Relaxed structures from a DFT study of a free-standing (100) film of 4 cation layers cut from body-centred tetragonal (P42/mnm) ZnO; indexed on a 5.5 × 5.5 × 3.3 Å cell, bare

They can include metastable forms, forms that only their symmetry keeps from distorting, and reference structures, such as a clean host or a free molecule. Many lattices were held, and may come from another functional. Learned potentials proposed many of the starting structures, and made any amorphous part.

A film (8 O and 8 Zn atoms), relaxed in r2SCAN+rVV10:
16
Lattice="3.2543 0 0 0 5.4922 0 0 0 22.8" pbc="T T F"
O 1.659 4.503 6.991
Zn 1.658 0.827 7.314
Zn 0.032 3.735 7.572
O 0.031 1.746 7.688
Zn 0.03 1.862 9.746
O 0.031 3.814 9.666
O 1.657 1.061 10.404
Zn 1.658 4.56 10.366
Zn 1.657 1.02 12.435
O 1.658 4.518 12.397
O 0.03 1.766 13.134
Zn 0.03 3.718 13.057
O 0.031 3.825 15.115
Zn 0.03 1.835 15.227
Zn 1.658 4.743 15.49
O 1.657 1.068 15.809
